Relaxed crystal structures

Mg2Zn3S5 (C2), relaxed in r2SCAN:
{"group": "I2", "cell": {"a": 8.678, "b": 5.502, "c": 8.704, "beta": 89.81}, "sites": [["Zn", "2a", 0, 0, 0], ["Zn", "4c", 0.7985, -0.0023, 0.397], ["Mg", "4c", 0.4027, -0.0034, 0.2008], ["S", "4c", 0.1989, 0.2475, 0.091], ["S", "4c", 0.6056, 0.2572, 0.3041], ["S", "2b", 0, 0.2285, 0.5]]}

ZnBeS2 (Cm), relaxed in r2SCAN:
{"group": "Cm", "cell": {"a": 6.264, "b": 10.856, "c": 5.942, "beta": 89.99}, "sites": [["Be", "2a", 0.3333, 0, 0], ["Zn", "4b", 0.3441, 0.3294, 0.0053], ["Zn", "2a", 0.6671, 0, 0.5022], ["Be", "4b", 0.678, 0.3368, 0.5026], ["S", "2a", 0.316, 0, 0.362], ["S", "4b", 0.3537, 0.3212, 0.3953], ["S", "2a", 0.651, 0, 0.8935], ["S", "4b", 0.685, 0.3451, 0.8597]]}
